Relaxed structures from a DFT study of Cu substituting for Si at the Σ5 (310)[001] symmetric tilt grain boundary in diamond-cubic Si

They can include metastable forms and reference structures, such as a clean host or a free molecule. Learned potentials proposed many of the starting structures, and made any amorphous part.

A periodic cell (CuSi143, net moment 1 μB), relaxed in r2SCAN:
144
Lattice="5.4442 8.6081 0 -5.4442 8.6081 0 0 0 31.271" pbc="T T T"
Si -0.731 3.415 0.389
Si -0.732 12.021 0.387
Si -2.538 10.47 0.914
Si 2.908 10.468 0.913
Si -1.744 5.456 0.989
Si -1.744 14.063 0.988
Si -0.316 7.233 1.695
Si -0.315 15.835 1.702
Si 1.062 3.006 1.897
Si 1.061 11.611 1.894
Si -1.632 9.015 2.562
Si 3.816 9.014 2.562
Si 2.338 4.759 2.745
Si 2.335 13.364 2.744
Si 1.01 6.5 3.514
Si 1.007 15.099 3.529
Si -0.27 2.062 3.577
Si -0.269 10.668 3.576
Si -3.028 8.192 4.324
Si 2.423 8.191 4.326
Si -1.678 3.82 4.372
Si -1.672 12.429 4.373
Si -0.339 5.577 5.214
Si -0.333 14.173 5.243
Si -4.369 9.861 5.298
Si 1.079 9.859 5.296
Si -1.701 7.289 6.079
Si 3.748 7.288 6.087
Si -3.022 11.603 6.117
Si 2.421 11.6 6.123
Si 1.029 4.716 6.929
Si -0.315 8.98 6.973
Si 5.131 8.984 6.983
Si 1.036 13.31 6.974
Si -3.053 6.421 7.828
Si 2.382 6.413 7.82
Si -1.658 10.727 7.82
Si 3.778 10.726 7.831
Si -0.313 3.863 8.666
Si -4.411 8.128 8.711
Si 1.02 8.114 8.704
Si -0.312 12.443 8.722
Si 2.393 9.845 9.525
Si -3.023 9.86 9.521
Si -1.706 5.546 9.569
Si -1.714 14.151 9.565
Si 1.078 2.993 10.347
Si -0.346 7.265 10.43
Si 1.055 11.54 10.442
Si -0.367 15.878 10.407
Si 2.422 4.648 11.342
Si -1.701 9.017 11.273
Si 3.749 9.041 11.256
Si 2.397 13.257 11.324
Si -0.316 2.208 12.037
Si 1.012 6.356 12.127
Si 0.954 14.935 12.095
Si -0.302 10.71 12.211
Si -3.212 8.101 12.834
Si 2.339 8.099 12.907
Si -1.64 3.87 13.079
Si -1.659 12.412 13.139
Si -4.461 9.863 13.708
Si -0.35 5.706 13.94
Si 1.08 9.771 13.916
Si -0.327 14.228 13.949
Si -1.745 7.581 14.519
Si 3.718 7.416 14.646
Si -2.652 10.94 14.726
Si 2.931 11.022 14.749
Cu -0.795 9.542 15.319
Si 4.705 9.463 15.268
Si 0.739 5.227 16.005
Si 0.797 13.872 15.998
Si -2.827 6.866 16.506
Si 1.712 3.155 16.625
Si 2.555 6.755 16.551
Si 1.828 11.854 16.626
Si 0.41 10.081 17.234
Si 0.305 1.376 17.339
Si -1.034 5.673 17.52
Si -1.024 14.227 17.507
Si -3.797 8.224 18.199
Si 1.66 8.266 18.159
Si -2.311 12.463 18.342
Si -2.286 3.922 18.39
Si -1.004 2.139 19.15
Si -0.965 10.721 19.086
Si 0.311 6.603 19.186
Si 0.289 15.167 19.201
Si -2.389 9.049 19.937
Si 3.033 9.046 19.95
Si 1.696 4.813 19.971
Si 1.684 13.41 20.006
Si 0.358 3.054 20.836
Si 0.34 11.644 20.829
Si -1.066 7.365 20.91
Si 4.377 7.371 20.913
Si -2.41 5.625 21.745
Si 3.032 5.624 21.733
Si -3.732 9.937 21.695
Si 1.692 9.926 21.703
Si -1.031 3.889 22.555
Si -5.123 8.241 22.594
Si 0.31 8.231 22.603
Si -1.037 12.496 22.55
Si -3.785 6.489 23.446
Si 1.656 6.482 23.441
Si -2.39 10.792 23.447
Si 3.052 10.79 23.442
Si 0.31 4.736 24.292
Si -1.042 9.08 24.333
Si 4.406 9.081 24.326
Si 0.311 13.347 24.285
Si 3.023 7.348 25.146
Si 1.691 3.038 25.19
Si -2.424 7.351 25.155
Si 1.691 11.648 25.186
Si -1.084 5.603 25.975
Si -1.083 14.21 25.973
Si 0.331 1.318 26.051
Si 0.334 9.927 26.051
Si -2.423 3.929 26.947
Si -3.778 8.165 26.9
Si 1.671 8.164 26.895
Si -2.422 12.537 26.948
Si 0.268 6.4 27.696
Si 0.266 15.007 27.697
Si -1.017 2.228 27.757
Si -1.016 10.835 27.757
Si -2.339 9.088 28.53
Si 3.107 9.086 28.528
Si 1.623 4.737 28.71
Si 1.622 13.345 28.709
Si -1.066 7.332 29.38
Si 4.378 7.331 29.382
Si 0.314 2.946 29.578
Si 0.314 11.554 29.578
Si -3.708 9.77 30.285
Si 1.738 9.771 30.282
Si -2.907 6.179 30.361
Si 2.536 6.18 30.362
Si -4.715 7.725 30.894
Si 0.728 7.728 30.889

A periodic cell (CuSi143, net moment 1 μB), relaxed in r2SCAN:
144
Lattice="5.4442 8.6081 0 -5.4442 8.6081 0 0 0 31.271" pbc="T T T"
Si -0.737 3.41 0.394
Si -0.737 12.014 0.393
Si -2.546 10.464 0.92
Si 2.903 10.463 0.919
Si -1.754 5.451 0.996
Si -1.749 14.057 0.996
Si -0.328 7.229 1.7
Si -0.319 15.826 1.72
Si 1.057 3.005 1.905
Si 1.057 11.608 1.903
Si -1.641 9.013 2.574
Si 3.817 9.014 2.571
Si 2.336 4.757 2.754
Si 2.331 13.361 2.757
Si 1.004 6.5 3.514
Si -0.271 2.064 3.591
Si -0.275 10.668 3.585
Si 1.004 15.09 3.558
Si -3.033 8.193 4.344
Si 2.414 8.193 4.323
Si -1.679 3.823 4.389
Si -1.675 12.43 4.388
Si -0.333 5.581 5.223
Si -4.37 9.87 5.319
Si 1.075 9.86 5.303
Si -0.337 14.163 5.283
Si -1.692 7.292 6.092
Si 3.736 7.295 6.083
Si -3.013 11.61 6.141
Si 2.411 11.604 6.138
Si 1.037 4.731 6.944
Si -0.306 8.988 6.991
Si 5.105 8.991 6.985
Si 1.031 13.291 7.034
Si -3.051 6.425 7.835
Si 2.395 6.433 7.832
Si 3.764 10.746 7.849
Si -1.648 10.731 7.851
Si -0.323 3.888 8.671
Si -4.417 8.135 8.684
Si 1.031 8.134 8.729
Si -0.297 12.405 8.831
Si -3.059 9.863 9.506
Si -1.704 5.574 9.581
Si 2.408 9.859 9.577
Si -1.684 14.177 9.568
Si 1.085 3.029 10.332
Si -0.386 7.34 10.435
Si -0.304 15.88 10.411
Si 1.081 11.51 10.62
Si 3.841 9.05 11.244
Si 2.389 4.732 11.296
Si -1.729 9.111 11.258
Si 2.437 13.274 11.368
Si -0.245 2.228 12.055
Si 1.008 6.454 12.105
Si 1.01 14.969 12.132
Cu -0.415 10.739 12.239
Si -3.122 8.116 12.856
Si 2.39 8.166 12.857
Si -1.554 3.914 13.088
Si -1.704 12.573 13.063
Si 1.264 10.048 13.599
Si -4.362 9.88 13.718
Si -0.269 5.716 13.938
Si -0.338 14.288 13.933
Si -1.698 7.507 14.588
Si 3.718 7.488 14.645
Si -2.551 11.083 14.653
Si 3.023 11.085 14.758
Si -0.67 9.593 15.046
Si 4.77 9.505 15.259
Si 0.756 5.208 16.01
Si 0.758 13.843 15.985
Si -2.862 6.799 16.509
Si 2.557 6.758 16.535
Si 1.76 3.157 16.596
Si 1.773 11.805 16.593
Si 0.339 10.015 17.211
Si 0.344 1.384 17.333
Si -1.051 5.616 17.503
Si -1.038 14.221 17.504
Si 1.622 8.223 18.148
Si -3.799 8.201 18.187
Si -2.323 12.467 18.346
Si -2.327 3.87 18.365
Si -1.012 2.114 19.132
Si -1 10.705 19.074
Si 0.273 6.562 19.181
Si 0.277 15.155 19.194
Si -2.407 9.024 19.935
Si 3.011 9.027 19.927
Si 1.672 4.789 19.974
Si 1.671 13.39 19.993
Si 0.331 3.031 20.834
Si 0.328 11.62 20.809
Si -1.081 7.345 20.91
Si 4.353 7.35 20.901
Si -2.428 5.604 21.739
Si 3.013 5.603 21.729
Si -3.754 9.916 21.689
Si 1.682 9.909 21.693
Si -1.052 12.472 22.537
Si -1.049 3.872 22.556
Si -5.147 8.221 22.587
Si 0.3 8.214 22.598
Si -3.805 6.47 23.439
Si 1.644 6.465 23.44
Si -2.407 10.773 23.441
Si 3.036 10.773 23.439
Si 0.296 4.72 24.291
Si -1.055 9.063 24.329
Si 4.391 9.065 24.325
Si 0.293 13.325 24.278
Si -2.44 7.334 25.149
Si 3.01 7.332 25.147
Si 1.679 3.023 25.188
Si 1.676 11.631 25.184
Si 0.318 1.303 26.049
Si -1.097 5.589 25.975
Si -1.095 14.193 25.971
Si 0.319 9.911 26.051
Si -2.436 3.913 26.946
Si 1.659 8.149 26.897
Si -3.789 8.15 26.899
Si -2.434 12.522 26.948
Si 0.255 6.386 27.697
Si 0.255 14.993 27.697
Si -1.027 2.214 27.758
Si -1.027 10.821 27.76
Si -2.352 9.074 28.532
Si 3.096 9.073 28.531
Si 1.613 4.725 28.713
Si 1.612 13.333 28.711
Si -1.076 7.32 29.382
Si 4.37 7.318 29.388
Si 0.304 2.934 29.582
Si 0.305 11.542 29.581
Si -3.717 9.758 30.292
Si 1.731 9.762 30.288
Si -2.916 6.166 30.365
Si 2.527 6.168 30.368
Si -4.723 7.712 30.903
Si 0.717 7.719 30.893

A periodic cell (CuSi143, net moment 0.7 μB), relaxed in r2SCAN:
144
Lattice="5.4442 8.6081 0 -5.4442 8.6081 0 0 0 31.271" pbc="T T T"
Si -0.729 3.436 0.379
Si -0.731 12.039 0.381
Si -2.536 10.489 0.907
Si 2.909 10.495 0.899
Si -1.741 5.477 0.982
Si -1.739 14.082 0.983
Si -0.317 7.255 1.689
Si -0.312 15.86 1.687
Si 1.068 3.032 1.885
Si 1.066 11.639 1.886
Si 3.825 9.046 2.54
Si -1.624 9.044 2.559
Si 2.343 4.783 2.738
Si 2.342 13.39 2.736
Si 1.019 6.53 3.501
Si 1.022 15.138 3.505
Si -0.259 2.088 3.563
Si -0.262 10.7 3.569
Si -3.017 8.226 4.322
Si 2.43 8.233 4.292
Si -1.659 3.851 4.357
Si -1.663 12.463 4.366
Si -0.324 5.61 5.203
Si -0.319 14.22 5.208
Si -4.36 9.9 5.291
Si 1.094 9.895 5.284
Si 3.761 7.343 6.039
Si -1.677 7.327 6.073
Si -3.011 11.641 6.112
Si 2.442 11.636 6.103
Si 1.044 4.763 6.924
Si 1.064 13.363 6.918
Si -0.293 9.022 6.969
Si 5.138 9.022 6.973
Si -3.028 6.458 7.816
Si 2.404 6.49 7.765
Si -1.639 10.767 7.811
Si 3.785 10.768 7.825
Si -0.287 12.516 8.642
Si -0.29 3.895 8.661
Si -4.391 8.163 8.693
Si 1.048 8.168 8.708
Si -3.007 9.884 9.509
Si 2.414 9.908 9.544
Si -1.671 14.242 9.472
Si -1.696 5.571 9.569
Si 1.134 3.055 10.335
Si -0.294 7.259 10.425
Si 1.017 11.635 10.388
Si -0.317 15.925 10.413
Si 2.583 4.696 11.242
Si -1.701 8.993 11.256
Si 3.805 9.088 11.264
Si 2.397 13.305 11.339
Si -0.217 2.243 12.06
Si 1.1 6.354 12.118
Si -0.4 10.8 12.07
Si 0.937 14.966 12.168
Si -3.13 8.118 12.928
Si 2.352 8.163 12.878
Si -1.611 3.876 13.069
Cu -1.752 12.461 13.084
Si 1.032 9.905 13.734
Si -4.311 9.957 13.761
Si -0.272 5.644 13.93
Si -0.446 14.235 13.976
Si -1.718 7.407 14.646
Si 3.697 7.492 14.661
Si 2.9 11.046 14.719
Si -2.372 11.031 14.795
Si 4.742 9.534 15.245
Si -0.682 9.416 15.3
Si 0.758 5.157 16.017
Si 0.701 13.79 16.013
Si -2.901 6.71 16.542
Si 1.78 3.112 16.634
Si 2.539 6.744 16.557
Si 1.729 11.752 16.62
Si 0.322 1.364 17.34
Si 0.339 9.953 17.359
Si -1.051 5.567 17.52
Si -1.073 14.193 17.536
Si -3.815 8.172 18.186
Si 1.633 8.169 18.224
Si -2.343 3.828 18.374
Si -2.339 12.441 18.399
Si -1.023 2.081 19.151
Si 0.259 6.515 19.214
Si -1.015 10.691 19.156
Si 0.266 15.132 19.208
Si 1.659 4.757 20.017
Si -2.431 8.995 19.954
Si 3.022 8.992 19.975
Si 1.663 13.367 20.003
Si 0.316 3.001 20.857
Si -1.096 7.323 20.927
Si 4.36 7.321 20.934
Si 0.325 11.611 20.857
Si -3.767 9.89 21.711
Si 1.68 9.892 21.72
Si -2.44 5.583 21.753
Si 3.008 5.584 21.757
Si -1.059 3.855 22.572
Si -5.149 8.199 22.616
Si 0.29 8.199 22.61
Si -1.055 12.462 22.571
Si -3.805 6.453 23.458
Si 1.638 6.456 23.457
Si -2.413 10.758 23.453
Si 3.031 10.76 23.46
Si 0.29 4.711 24.3
Si -1.059 9.054 24.34
Si 4.388 9.055 24.342
Si 0.29 13.318 24.301
Si 1.675 3.018 25.195
Si -2.44 7.326 25.16
Si 3.003 7.328 25.159
Si 1.675 11.626 25.199
Si -1.096 5.586 25.983
Si -1.097 14.194 25.982
Si 0.318 1.3 26.057
Si 0.316 9.908 26.056
Si -3.788 8.151 26.904
Si 1.656 8.152 26.903
Si -2.436 3.916 26.953
Si -2.437 12.524 26.95
Si 0.256 6.389 27.7
Si 0.255 14.997 27.699
Si -1.025 2.221 27.76
Si -1.027 10.828 27.758
Si -2.348 9.083 28.528
Si 3.096 9.083 28.527
Si 1.617 4.734 28.712
Si 1.615 13.342 28.712
Si -1.072 7.332 29.379
Si 4.371 7.332 29.379
Si 0.309 2.947 29.575
Si 0.306 11.555 29.574
Si -3.709 9.777 30.283
Si 1.733 9.779 30.28
Si -2.915 6.183 30.357
Si 2.529 6.183 30.36
Si -4.719 7.734 30.882
Si 0.724 7.736 30.884

A periodic cell (CuSi143, net moment 1 μB), relaxed in r2SCAN:
144
Lattice="5.4442 8.6081 0 -5.4442 8.6081 0 0 0 31.271" pbc="T T T"
Si -0.718 3.439 0.387
Si -0.718 12.046 0.389
Si -2.525 10.496 0.914
Si 2.92 10.496 0.913
Si -1.729 5.482 0.993
Si -1.726 14.091 0.989
Si -0.301 7.263 1.697
Si -0.299 15.87 1.702
Si 1.083 3.047 1.895
Si 1.083 11.65 1.897
Si -1.601 9.058 2.569
Si 3.842 9.057 2.568
Si 2.364 4.797 2.751
Si 2.359 13.402 2.755
Si 1.044 6.55 3.513
Si 1.042 15.154 3.523
Si -0.243 2.11 3.58
Si -0.239 10.715 3.586
Si -2.99 8.244 4.334
Si 2.451 8.248 4.333
Si -1.64 3.875 4.386
Si -1.633 12.485 4.381
Si -0.293 5.635 5.22
Si -0.294 14.244 5.238
Si -4.329 9.922 5.297
Si 1.121 9.927 5.311
Si -1.64 7.359 6.086
Si 3.786 7.356 6.09
Si -2.983 11.664 6.123
Si 2.462 11.672 6.147
Si 1.083 4.79 6.939
Si -0.275 0.447 6.981
Si -0.259 9.051 7
Si 1.087 13.414 6.97
Si -2.983 6.52 7.843
Si 2.435 6.491 7.838
Si -1.607 10.807 7.826
Si 3.831 10.795 7.854
Si -0.263 3.949 8.674
Si -4.349 8.231 8.702
Si 1.091 8.197 8.738
Si -0.272 12.547 8.693
Si -3.001 9.991 9.527
Si -1.634 5.632 9.593
Si 2.49 9.897 9.581
Si -1.645 14.265 9.59
Si 1.151 3.179 10.376
Si 1.113 11.633 10.361
Si -0.26 15.97 10.408
Si -0.279 7.37 10.476
Si -1.69 9.089 11.246
Si 3.89 9.091 11.317
Si 2.454 13.308 11.312
Si 2.45 4.894 11.403
Si -0.195 2.273 12.025
Si -0.312 10.846 12.038
Si 1.042 14.996 12.107
Si 1.026 6.624 12.316
Si -3.107 8.144 12.884
Cu 2.454 8.354 12.954
Si -1.636 3.823 13.059
Si -1.636 12.498 13.092
Si 0.853 9.739 13.707
Si -4.382 9.894 13.72
Si -0.26 14.224 13.926
Si -0.369 5.655 13.968
Si 3.756 7.36 14.598
Si 2.863 10.83 14.598
Si -1.807 7.415 14.666
Si -2.582 11.048 14.734
Si 4.732 9.392 15.215
Si -0.845 9.467 15.295
Si 0.693 5.171 16.022
Si 0.732 13.713 16.005
Si 2.521 6.702 16.491
Si 1.718 11.633 16.532
Si 1.688 3.127 16.624
Si -2.954 6.684 16.558
Si 0.284 1.327 17.309
Si 0.277 9.918 17.328
Si -1.099 5.55 17.525
Si -1.087 14.146 17.489
Si -3.858 8.15 18.188
Si 1.602 8.129 18.167
Si -2.369 3.761 18.306
Si -2.375 12.414 18.369
Si -1.044 2.045 19.13
Si -1.049 10.666 19.139
Si 0.239 6.486 19.201
Si 0.225 15.095 19.183
Si -2.459 8.968 19.945
Si 2.985 8.961 19.937
Si 1.635 13.322 19.948
Si 1.638 4.73 20.003
Si 0.296 2.97 20.837
Si 0.297 11.585 20.837
Si -1.112 7.301 20.914
Si 4.326 7.292 20.911
Si -2.461 5.548 21.709
Si 2.984 5.558 21.747
Si -3.787 9.866 21.702
Si 1.657 9.866 21.696
Si -1.076 3.831 22.552
Si 0.272 8.177 22.601
Si -1.071 12.441 22.56
Si 0.271 16.779 22.594
Si -3.819 6.426 23.428
Si 1.621 6.436 23.45
Si -2.429 10.737 23.444
Si 3.014 10.735 23.44
Si 0.273 4.69 24.287
Si -1.07 9.037 24.333
Si 4.375 9.035 24.328
Si 0.279 13.298 24.29
Si -2.453 7.304 25.14
Si 1.665 3.002 25.187
Si 2.992 7.31 25.153
Si 1.667 11.607 25.189
Si 0.307 1.284 26.047
Si -1.104 5.571 25.975
Si -1.102 14.18 25.976
Si 0.307 9.893 26.051
Si -2.442 3.9 26.946
Si -3.793 8.137 26.893
Si 1.651 8.14 26.901
Si -2.442 12.51 26.945
Si 0.251 6.377 27.695
Si 0.252 14.986 27.697
Si -1.025 2.21 27.757
Si -1.027 10.818 27.759
Si -2.352 9.072 28.523
Si 3.095 9.074 28.527
Si 1.617 4.727 28.711
Si 1.617 13.334 28.712
Si -1.071 7.325 29.378
Si 4.375 7.326 29.38
Si 0.31 2.94 29.577
Si 0.309 11.548 29.578
Si -3.701 9.774 30.287
Si 1.743 9.776 30.288
Si -2.911 6.177 30.364
Si 2.534 6.178 30.362
Si -4.714 7.733 30.887
Si 0.729 7.733 30.883

A periodic cell (CuSi143, net moment 1 μB), relaxed in r2SCAN:
144
Lattice="5.4442 8.6081 0 -5.4442 8.6081 0 0 0 31.271" pbc="T T T"
Si -0.716 3.446 0.386
Si -0.717 12.052 0.386
Si -2.522 10.502 0.911
Si 2.921 10.503 0.91
Si -1.727 5.49 0.987
Si -1.726 14.096 0.989
Si -0.298 7.269 1.696
Si -0.299 15.876 1.696
Si 1.088 3.053 1.891
Si 1.085 11.659 1.892
Si -1.597 9.064 2.566
Si 3.844 9.064 2.563
Si 2.362 13.41 2.746
Si 2.366 4.804 2.751
Si 1.046 6.557 3.515
Si 1.044 15.162 3.514
Si -0.237 2.113 3.572
Si -0.237 10.723 3.58
Si -2.988 8.249 4.327
Si 2.455 8.256 4.33
Si -1.631 3.882 4.368
Si -1.631 12.491 4.38
Si -0.292 5.639 5.22
Si -0.289 14.253 5.229
Si -4.323 9.927 5.292
Si 1.124 9.938 5.304
Si -1.643 7.361 6.083
Si 3.793 7.364 6.086
Si -2.982 11.669 6.122
Si 2.476 11.683 6.124
Si 1.085 4.795 6.94
Si 1.104 13.421 6.948
Si -0.264 0.454 6.977
Si -0.267 9.057 6.984
Si -2.982 6.528 7.848
Si 2.439 6.497 7.827
Si -1.611 10.81 7.828
Si 3.845 10.813 7.828
Si -0.258 3.959 8.682
Si -4.341 8.249 8.712
Si 1.078 8.195 8.723
Si -0.248 12.54 8.658
Si 2.471 9.924 9.511
Si -1.619 14.245 9.549
Si -1.633 5.638 9.608
Si -2.988 10.005 9.554
Si 1.115 11.649 10.347
Si 1.125 3.188 10.415
Si -0.26 15.954 10.397
Si -0.273 7.374 10.468
Si 3.843 9.098 11.232
Si -1.669 9.087 11.272
Si 2.45 13.311 11.326
Si 2.545 4.877 11.383
Si -0.241 2.272 12.072
Si -0.241 10.812 12.052
Si 1.034 15.003 12.118
Cu 0.937 6.34 12.199
Si 2.405 8.018 12.748
Si -3.1 8.135 12.899
Si -1.674 3.835 13.11
Si -1.577 12.474 13.098
Si 1.023 9.72 13.684
Si -4.383 9.883 13.733
Si -0.384 5.637 13.931
Si -0.272 14.247 13.948
Si 3.696 7.374 14.612
Si -1.803 7.375 14.674
Si 2.858 10.904 14.679
Si -2.537 11.014 14.725
Si -0.763 9.411 15.237
Si 4.706 9.421 15.224
Si 0.665 5.143 16.002
Si 0.721 13.748 16.034
Si 2.491 6.684 16.506
Si 1.701 3.113 16.612
Si -2.953 6.704 16.581
Si 1.704 11.674 16.585
Si 0.282 1.322 17.315
Si 0.274 9.918 17.313
Si -1.102 5.548 17.536
Si -1.106 14.156 17.507
Si 1.595 8.137 18.173
Si -3.867 8.15 18.212
Si -2.378 3.781 18.348
Si -2.381 12.409 18.371
Si -1.049 2.049 19.135
Si -1.055 10.66 19.132
Si 0.235 6.491 19.206
Si 0.214 15.097 19.201
Si 2.982 8.963 19.942
Si 1.633 4.731 20.004
Si -2.464 8.972 19.958
Si 1.625 13.332 19.978
Si 0.291 2.974 20.843
Si 0.289 11.581 20.838
Si -1.117 7.302 20.921
Si 4.317 7.296 20.925
Si -2.465 5.556 21.728
Si -3.791 9.872 21.712
Si 1.653 9.868 21.7
Si 2.978 5.557 21.752
Si -1.08 3.834 22.559
Si 0.268 8.179 22.606
Si -1.077 12.44 22.562
Si 0.267 16.785 22.602
Si -3.824 6.433 23.441
Si 3.01 10.738 23.444
Si 1.616 6.437 23.454
Si -2.434 10.741 23.452
Si 0.269 4.692 24.293
Si -1.074 9.04 24.337
Si 4.37 9.039 24.334
Si 0.274 13.3 24.291
Si -2.456 7.31 25.148
Si 1.661 3.006 25.194
Si 2.989 7.312 25.155
Si 1.664 11.611 25.191
Si -1.108 5.575 25.979
Si -1.105 14.183 25.977
Si 0.304 1.288 26.051
Si 0.305 9.896 26.053
Si -2.445 3.904 26.948
Si -3.796 8.143 26.898
Si 1.649 8.144 26.903
Si -2.444 12.514 26.948
Si 0.25 6.381 27.697
Si 0.25 14.989 27.697
Si -1.028 2.214 27.759
Si -1.029 10.823 27.759
Si -2.352 9.078 28.525
Si 3.093 9.078 28.528
Si 1.616 4.732 28.713
Si 1.616 13.339 28.712
Si -1.071 7.331 29.379
Si 4.374 7.33 29.38
Si 0.31 2.945 29.577
Si 0.309 11.553 29.577
Si -3.701 9.78 30.287
Si 1.743 9.781 30.288
Si -2.911 6.183 30.361
Si 2.533 6.183 30.363
Si -4.714 7.738 30.884
Si 0.73 7.739 30.884

A periodic cell (CuSi143, net moment 1 μB), relaxed in r2SCAN:
144
Lattice="5.4442 8.6081 0 -5.4442 8.6081 0 0 0 31.271" pbc="T T T"
Si -0.729 3.421 0.385
Si -0.729 12.025 0.385
Si -2.533 10.473 0.907
Si 2.912 10.475 0.906
Si -1.741 5.462 0.983
Si -1.738 14.068 0.983
Si -0.31 7.234 1.689
Si -0.31 15.842 1.691
Si 1.071 3.014 1.886
Si 1.069 11.618 1.889
Si 3.825 9.021 2.549
Si -1.617 9.02 2.553
Si 2.35 4.761 2.74
Si 2.345 13.368 2.737
Si 1.024 6.505 3.503
Si 1.024 15.112 3.507
Si -0.256 2.066 3.56
Si -0.255 10.671 3.57
Si -3.005 8.195 4.312
Si 2.436 8.199 4.309
Si -1.658 3.824 4.358
Si -1.654 12.433 4.365
Si -0.317 5.578 5.202
Si -0.312 14.186 5.212
Si -4.344 9.868 5.272
Si 1.099 9.865 5.287
Si -1.67 7.296 6.065
Si 3.767 7.296 6.058
Si -3.002 11.603 6.109
Si 2.448 11.604 6.109
Si 1.053 4.721 6.917
Si 5.16 8.985 6.945
Si 1.067 13.331 6.928
Si -0.287 8.985 6.97
Si -3.013 6.424 7.812
Si 2.405 6.428 7.792
Si -1.633 10.729 7.812
Si 3.82 10.721 7.805
Si -0.278 3.855 8.655
Si -4.373 8.136 8.667
Si 1.055 8.124 8.703
Si -0.286 12.473 8.654
Si -2.998 9.85 9.518
Si 2.454 9.847 9.507
Si -1.681 14.175 9.521
Si -1.668 5.542 9.557
Si 1.117 2.996 10.342
Si 1.099 11.57 10.325
Si -0.295 7.241 10.435
Si -0.328 15.905 10.363
Si 2.485 4.663 11.305
Si -1.697 8.954 11.264
Si 3.802 9.045 11.263
Si 2.402 13.274 11.305
Si -0.236 10.692 12.026
Si -0.259 2.222 12.056
Si 0.897 14.91 12.074
Si 1.081 6.359 12.152
Si -3.2 8.068 12.92
Si 2.448 8.076 12.937
Si -1.443 12.457 12.97
Si -1.628 3.884 13.066
Si -4.363 9.926 13.743
Si 1.113 9.825 13.75
Si -0.311 5.671 13.943
Cu -0.325 14.266 13.955
Si -1.766 7.441 14.647
Si 3.859 7.481 14.741
Si -2.463 11.086 14.688
Si 2.884 11.082 14.733
Si -0.716 9.48 15.24
Si 4.723 9.586 15.282
Si 0.74 5.225 16.025
Si 0.62 13.869 16.068
Si 1.779 3.185 16.601
Si -2.934 6.75 16.558
Si 2.547 6.794 16.573
Si 1.677 11.815 16.61
Si 0.336 1.429 17.341
Si 0.295 10.001 17.329
Si -1.073 5.614 17.526
Si -1.109 14.244 17.613
Si -3.832 8.22 18.201
Si 1.601 8.223 18.212
Si -2.368 3.868 18.365
Si -2.36 12.468 18.404
Si -1.034 2.129 19.144
Si 0.244 6.556 19.215
Si -1.034 10.72 19.154
Si 0.257 15.183 19.246
Si 1.635 4.79 20.017
Si -2.445 9.028 19.966
Si 3.006 9.035 19.961
Si 1.651 13.402 20.009
Si 0.296 3.037 20.863
Si -1.109 7.353 20.934
Si 0.311 11.642 20.854
Si 4.336 7.368 20.951
Si -3.785 9.923 21.717
Si 1.669 9.925 21.717
Si -2.45 5.609 21.759
Si 2.995 5.613 21.754
Si -1.072 3.881 22.583
Si -5.164 8.233 22.629
Si 0.284 8.226 22.611
Si -1.068 12.489 22.57
Si -3.82 6.478 23.46
Si 1.626 6.478 23.458
Si -2.424 10.784 23.456
Si 3.019 10.782 23.465
Si 0.282 4.731 24.306
Si -1.068 9.076 24.34
Si 0.28 13.338 24.302
Si 4.374 9.079 24.354
Si 1.667 3.035 25.201
Si -2.447 7.344 25.16
Si 2.995 7.343 25.162
Si 1.663 11.643 25.203
Si -1.106 5.601 25.986
Si -1.106 14.208 25.985
Si 0.311 1.316 26.065
Si 0.308 9.921 26.059
Si -3.795 8.162 26.906
Si 1.647 8.162 26.906
Si -2.442 3.926 26.955
Si -2.441 12.533 26.955
Si 0.25 6.396 27.703
Si 0.251 15.004 27.701
Si -1.033 2.23 27.766
Si -1.033 10.835 27.763
Si -2.351 9.085 28.53
Si 3.093 9.086 28.529
Si 1.61 4.738 28.714
Si 1.61 13.346 28.714
Si -1.076 7.334 29.384
Si 4.368 7.334 29.383
Si 0.306 2.946 29.579
Si 0.306 11.553 29.578
Si -3.713 9.774 30.284
Si 1.732 9.774 30.283
Si -2.915 6.181 30.362
Si 2.53 6.18 30.363
Si -4.72 7.731 30.887
Si 0.725 7.73 30.886
